Relaxed structures from a DFT study of cyclo[CCCHCHCH] adsorbed on Al-terminated Al3Ta(110)

They can include metastable forms and reference structures, such as a clean host or a free molecule. Learned potentials proposed many of the starting structures, and made any amorphous part.

A slab (Al66C5H3Ta18), relaxed in rev-vdW-DF2 with the first 48 atoms held:
92
Lattice="10.8783 0 0 -2.7196 12.8247 0 0 0 25" pbc="T T F"
Al 1.36 2.138 6
Al 4.079 2.138 6
Al 6.799 2.138 6
Al 9.518 2.138 6
Al -1.36 6.412 6
Al 1.36 6.412 6
Al 4.079 6.412 6
Al 6.799 6.412 6
Al -1.36 10.687 6
Al 1.36 10.687 6
Al 4.079 10.687 6
Al 6.799 10.687 6
Al 0 0 7.36
Ta 2.72 0 7.36
Al 5.439 0 7.36
Ta 8.159 0 7.36
Ta 0 4.275 7.36
Al 2.72 4.275 7.36
Ta 5.439 4.275 7.36
Al 8.159 4.275 7.36
Al 0 8.55 7.36
Ta 2.72 8.55 7.36
Al 5.439 8.55 7.36
Ta 8.159 8.55 7.36
Al 1.36 2.138 8.72
Al 4.079 2.138 8.72
Al 6.799 2.138 8.72
Al 9.518 2.138 8.72
Al -1.36 6.412 8.72
Al 1.36 6.412 8.72
Al 4.079 6.412 8.72
Al 6.799 6.412 8.72
Al -1.36 10.687 8.72
Al 1.36 10.687 8.72
Al 4.079 10.687 8.72
Al 6.799 10.687 8.72
Ta 0 0 10.079
Al 2.72 0 10.079
Ta 5.439 0 10.079
Al 8.159 0 10.079
Al 0 4.275 10.079
Ta 2.72 4.275 10.079
Al 5.439 4.275 10.079
Ta 8.159 4.275 10.079
Ta 0 8.55 10.079
Al 2.72 8.55 10.079
Ta 5.439 8.55 10.079
Al 8.159 8.55 10.079
Al 1.36 2.145 11.402
Al 4.083 2.144 11.398
Al 6.808 2.123 11.445
Al 9.511 2.136 11.419
Al -1.359 6.404 11.418
Al 1.364 6.414 11.418
Al 4.083 6.419 11.422
Al 6.8 6.413 11.422
Al -1.361 10.68 11.402
Al 1.362 10.681 11.398
Al 4.089 10.703 11.447
Al 6.791 10.689 11.419
Ta 2.718 0 12.748
Ta 8.174 0.001 12.737
Ta 0.009 4.263 12.801
Ta 5.447 4.264 12.806
Ta 2.727 8.566 12.804
Ta 8.167 8.557 12.805
Al 0.032 0 12.929
Al 5.411 0 12.867
Al 2.731 4.286 13.013
Al 0.01 8.54 13.012
Al 8.166 4.196 13.081
Al 5.447 8.63 13.084
Al 1.402 2.13 14.031
Al 4.058 2.12 14.032
Al -1.316 10.694 14.031
Al 1.341 10.706 14.033
Al 6.718 2.052 14.14
Al 9.612 2.056 14.095
Al 1.372 6.414 14.053
Al 4.099 6.42 14.059
Al 6.806 6.413 14.057
Al 9.518 6.404 14.052
Al 3.998 10.773 14.143
Al 6.891 10.771 14.096
C 7.886 0.737 15.145
C 5.169 12.091 15.144
C 8.978 1.15 16.053
C 6.263 11.681 16.052
H 9.024 2.127 16.544
H 6.311 10.705 16.546
C 9.603 0.005 16.582
H 10.384 0.007 17.343

A slab (Al66C5H3Ta18), relaxed in rev-vdW-DF2 with the first 48 atoms held:
92
Lattice="10.8783 0 0 -2.7196 12.8247 0 0 0 25" pbc="T T F"
Al 1.36 2.138 6
Al 4.079 2.138 6
Al 6.799 2.138 6
Al 9.518 2.138 6
Al -1.36 6.412 6
Al 1.36 6.412 6
Al 4.079 6.412 6
Al 6.799 6.412 6
Al -1.36 10.687 6
Al 1.36 10.687 6
Al 4.079 10.687 6
Al 6.799 10.687 6
Al 0 0 7.36
Ta 2.72 0 7.36
Al 5.439 0 7.36
Ta 8.159 0 7.36
Ta 0 4.275 7.36
Al 2.72 4.275 7.36
Ta 5.439 4.275 7.36
Al 8.159 4.275 7.36
Al 0 8.55 7.36
Ta 2.72 8.55 7.36
Al 5.439 8.55 7.36
Ta 8.159 8.55 7.36
Al 1.36 2.138 8.72
Al 4.079 2.138 8.72
Al 6.799 2.138 8.72
Al 9.518 2.138 8.72
Al -1.36 6.412 8.72
Al 1.36 6.412 8.72
Al 4.079 6.412 8.72
Al 6.799 6.412 8.72
Al -1.36 10.687 8.72
Al 1.36 10.687 8.72
Al 4.079 10.687 8.72
Al 6.799 10.687 8.72
Ta 0 0 10.079
Al 2.72 0 10.079
Ta 5.439 0 10.079
Al 8.159 0 10.079
Al 0 4.275 10.079
Ta 2.72 4.275 10.079
Al 5.439 4.275 10.079
Ta 8.159 4.275 10.079
Ta 0 8.55 10.079
Al 2.72 8.55 10.079
Ta 5.439 8.55 10.079
Al 8.159 8.55 10.079
Al 1.351 2.129 11.402
Al 4.08 2.136 11.408
Al 6.798 2.134 11.408
Al 9.511 2.13 11.406
Al -1.351 6.407 11.409
Al 6.795 6.409 11.401
Al -1.358 10.685 11.414
Al 1.356 10.679 11.418
Al 4.074 10.681 11.4
Al 6.799 10.687 11.406
Al 1.376 6.421 11.493
Al 4.076 6.432 11.474
Ta 2.72 0.015 12.795
Ta 8.159 -0.001 12.785
Ta -0.036 4.242 12.762
Ta 5.433 4.277 12.78
Ta 8.167 8.555 12.782
Al 2.689 4.234 12.891
Ta 2.757 8.565 12.892
Al 5.476 8.566 12.944
Al 0.001 -0.001 12.992
Al 5.437 0.019 12.987
Al 8.143 4.266 12.991
Al 0.015 8.504 13.055
Al 6.79 2.143 14.049
Al 9.501 2.135 14.042
Al 6.825 6.403 14.044
Al 9.46 6.383 14.047
Al 4.094 10.731 14.02
Al 6.815 10.693 14.046
Al 1.337 2.142 14.053
Al 4.082 2.141 14.064
Al -1.347 10.686 14.052
Al 1.357 10.713 14.058
Al 1.198 6.247 14.204
Al 4.13 6.217 14.189
C 3.244 7.86 15.044
C 2.57 6.617 15.533
C 3.951 8.355 16.184
H 4.616 9.225 16.195
C 2.859 6.485 16.923
C 3.681 7.553 17.31
H 2.505 5.684 17.571
H 4.079 7.718 18.31

A slab (Al66C5H3Ta18), relaxed in rev-vdW-DF2 with the first 48 atoms held:
92
Lattice="10.8783 0 0 -2.7196 12.8247 0 0 0 25" pbc="T T F"
Al 1.36 2.138 6
Al 4.079 2.138 6
Al 6.799 2.138 6
Al 9.518 2.138 6
Al -1.36 6.412 6
Al 1.36 6.412 6
Al 4.079 6.412 6
Al 6.799 6.412 6
Al -1.36 10.687 6
Al 1.36 10.687 6
Al 4.079 10.687 6
Al 6.799 10.687 6
Al 0 0 7.36
Ta 2.72 0 7.36
Al 5.439 0 7.36
Ta 8.159 0 7.36
Ta 0 4.275 7.36
Al 2.72 4.275 7.36
Ta 5.439 4.275 7.36
Al 8.159 4.275 7.36
Al 0 8.55 7.36
Ta 2.72 8.55 7.36
Al 5.439 8.55 7.36
Ta 8.159 8.55 7.36
Al 1.36 2.138 8.72
Al 4.079 2.138 8.72
Al 6.799 2.138 8.72
Al 9.518 2.138 8.72
Al -1.36 6.412 8.72
Al 1.36 6.412 8.72
Al 4.079 6.412 8.72
Al 6.799 6.412 8.72
Al -1.36 10.687 8.72
Al 1.36 10.687 8.72
Al 4.079 10.687 8.72
Al 6.799 10.687 8.72
Ta 0 0 10.079
Al 2.72 0 10.079
Ta 5.439 0 10.079
Al 8.159 0 10.079
Al 0 4.275 10.079
Ta 2.72 4.275 10.079
Al 5.439 4.275 10.079
Ta 8.159 4.275 10.079
Ta 0 8.55 10.079
Al 2.72 8.55 10.079
Ta 5.439 8.55 10.079
Al 8.159 8.55 10.079
Al 4.077 2.143 11.424
Al 6.798 2.131 11.421
Al 9.521 2.143 11.42
Al 1.363 2.153 11.422
Al -1.357 6.408 11.397
Al 1.361 6.424 11.438
Al 4.078 6.423 11.438
Al 6.797 6.408 11.397
Al -1.358 10.699 11.393
Al 6.799 10.697 11.393
Al 1.355 10.67 11.462
Al 4.085 10.669 11.463
Ta 2.72 8.551 12.747
Ta 2.71 0 12.806
Ta 0.002 4.298 12.808
Ta 5.44 4.286 12.813
Ta 8.16 8.546 12.76
Ta 5.452 12.815 12.802
Al -0.019 8.547 12.872
Al 5.46 8.542 12.87
Al 0.001 0.016 12.998
Al 8.16 4.267 13.003
Al 2.721 4.367 13.107
Al 2.721 12.734 13.082
Al 6.808 6.416 14.025
Al 9.513 6.418 14.025
Al -1.402 10.69 14.022
Al 6.843 10.689 14.021
Al 1.366 2.149 14.057
Al 4.083 2.142 14.058
Al 6.795 2.134 14.058
Al 9.519 2.14 14.058
Al 1.336 6.547 14.175
Al 4.104 6.548 14.18
Al 1.238 10.657 14.18
Al 4.204 10.653 14.179
C 2.004 9.146 15.231
C 3.436 9.141 15.229
C 1.558 7.98 16.022
C 3.878 7.97 16.017
H 0.554 7.86 16.436
H 4.878 7.854 16.441
C 2.715 7.36 16.558
H 2.711 6.502 17.234

A slab (Al66C5H3Ta18), relaxed in rev-vdW-DF2 with the first 48 atoms held:
92
Lattice="10.8783 0 0 -2.7196 12.8247 0 0 0 25" pbc="T T F"
Al 1.36 2.138 6
Al 4.079 2.138 6
Al 6.799 2.138 6
Al 9.518 2.138 6
Al -1.36 6.412 6
Al 1.36 6.412 6
Al 4.079 6.412 6
Al 6.799 6.412 6
Al -1.36 10.687 6
Al 1.36 10.687 6
Al 4.079 10.687 6
Al 6.799 10.687 6
Al 0 0 7.36
Ta 2.72 0 7.36
Al 5.439 0 7.36
Ta 8.159 0 7.36
Ta 0 4.275 7.36
Al 2.72 4.275 7.36
Ta 5.439 4.275 7.36
Al 8.159 4.275 7.36
Al 0 8.55 7.36
Ta 2.72 8.55 7.36
Al 5.439 8.55 7.36
Ta 8.159 8.55 7.36
Al 1.36 2.138 8.72
Al 4.079 2.138 8.72
Al 6.799 2.138 8.72
Al 9.518 2.138 8.72
Al -1.36 6.412 8.72
Al 1.36 6.412 8.72
Al 4.079 6.412 8.72
Al 6.799 6.412 8.72
Al -1.36 10.687 8.72
Al 1.36 10.687 8.72
Al 4.079 10.687 8.72
Al 6.799 10.687 8.72
Ta 0 0 10.079
Al 2.72 0 10.079
Ta 5.439 0 10.079
Al 8.159 0 10.079
Al 0 4.275 10.079
Ta 2.72 4.275 10.079
Al 5.439 4.275 10.079
Ta 8.159 4.275 10.079
Ta 0 8.55 10.079
Al 2.72 8.55 10.079
Ta 5.439 8.55 10.079
Al 8.159 8.55 10.079
Al 1.356 2.129 11.418
Al 4.074 2.132 11.4
Al 6.799 2.137 11.405
Al 9.52 2.135 11.414
Al 1.361 6.41 11.408
Al 4.079 6.409 11.408
Al 6.792 6.405 11.406
Al 9.51 6.404 11.402
Al 4.076 10.684 11.4
Al 6.808 10.682 11.409
Al -1.343 10.695 11.494
Al 1.356 10.706 11.473
Ta 8.168 0.005 12.782
Ta 0.001 4.289 12.794
Ta 5.44 4.273 12.786
Ta 8.123 8.517 12.762
Ta 2.715 8.552 12.78
Ta 2.758 0.014 12.892
Al 5.477 0.017 12.943
Al -0.03 8.508 12.891
Al 2.718 4.294 12.987
Al 8.161 4.274 12.992
Al 5.425 8.54 12.991
Al -2.704 12.778 13.055
Al 6.816 2.143 14.046
Al 4.094 2.182 14.021
Al 4.071 6.417 14.05
Al 6.782 6.409 14.043
Al 4.108 10.677 14.043
Al 6.742 10.657 14.047
Al 9.533 2.136 14.052
Al 1.358 2.163 14.059
Al 1.363 6.416 14.064
Al 9.497 6.417 14.053
Al -1.52 10.523 14.204
Al 1.413 10.488 14.187
C 0.532 12.132 15.041
C -0.146 10.893 15.533
H 4.648 0.656 16.183
C 1.256 12.616 16.176
C 0.159 10.751 16.919
C 0.993 11.811 17.301
H -0.191 9.948 17.568
H 1.405 11.968 18.297

A slab (Al66C5H3Ta18), relaxed in rev-vdW-DF2 with the first 48 atoms held:
92
Lattice="10.8783 0 0 -2.7196 12.8247 0 0 0 25" pbc="T T F"
Al 1.36 2.138 6
Al 4.079 2.138 6
Al 6.799 2.138 6
Al 9.518 2.138 6
Al -1.36 6.412 6
Al 1.36 6.412 6
Al 4.079 6.412 6
Al 6.799 6.412 6
Al -1.36 10.687 6
Al 1.36 10.687 6
Al 4.079 10.687 6
Al 6.799 10.687 6
Al 0 0 7.36
Ta 2.72 0 7.36
Al 5.439 0 7.36
Ta 8.159 0 7.36
Ta 0 4.275 7.36
Al 2.72 4.275 7.36
Ta 5.439 4.275 7.36
Al 8.159 4.275 7.36
Al 0 8.55 7.36
Ta 2.72 8.55 7.36
Al 5.439 8.55 7.36
Ta 8.159 8.55 7.36
Al 1.36 2.138 8.72
Al 4.079 2.138 8.72
Al 6.799 2.138 8.72
Al 9.518 2.138 8.72
Al -1.36 6.412 8.72
Al 1.36 6.412 8.72
Al 4.079 6.412 8.72
Al 6.799 6.412 8.72
Al -1.36 10.687 8.72
Al 1.36 10.687 8.72
Al 4.079 10.687 8.72
Al 6.799 10.687 8.72
Ta 0 0 10.079
Al 2.72 0 10.079
Ta 5.439 0 10.079
Al 8.159 0 10.079
Al 0 4.275 10.079
Ta 2.72 4.275 10.079
Al 5.439 4.275 10.079
Ta 8.159 4.275 10.079
Ta 0 8.55 10.079
Al 2.72 8.55 10.079
Ta 5.439 8.55 10.079
Al 8.159 8.55 10.079
Al 1.363 2.136 11.408
Al 4.083 2.15 11.407
Al 6.796 2.146 11.405
Al 9.517 2.142 11.401
Al 1.358 6.409 11.406
Al 4.082 6.415 11.409
Al 6.794 6.424 11.426
Al 9.504 6.412 11.409
Al 1.348 10.692 11.375
Al 4.087 10.694 11.415
Al -1.361 10.669 11.546
Al 6.827 10.668 11.479
Ta 8.136 0.038 12.755
Ta 0.009 4.256 12.802
Ta 5.44 4.282 12.784
Ta 2.715 8.544 12.783
Ta 0.009 12.82 12.797
Al 10.853 0.012 12.879
Al 0.025 8.511 12.904
Ta 8.182 8.523 12.884
Al 5.448 0.03 12.979
Al 2.73 4.273 12.996
Al 8.157 4.263 12.977
Al 5.448 8.595 13.054
Al 4.086 2.143 14.049
Al 6.789 2.147 14.047
Al 9.512 2.124 14.047
Al -1.342 6.365 14.046
Al 1.377 6.396 14.047
Al 4.092 6.414 14.046
Al 1.438 10.701 13.976
Al 1.376 2.132 14.062
Al 6.81 6.404 14.067
Al 4.032 10.72 14.055
Al 6.603 10.826 14.155
Al -1.129 11.292 14.646
C 8.791 9.415 14.945
C 7.99 10.525 15.47
H -0.137 8.611 15.777
C -0.954 9.332 15.844
C -2.219 11.089 16.615
C -1.045 10.332 16.854
H 8.316 11.941 17.202
H -0.312 10.511 17.639
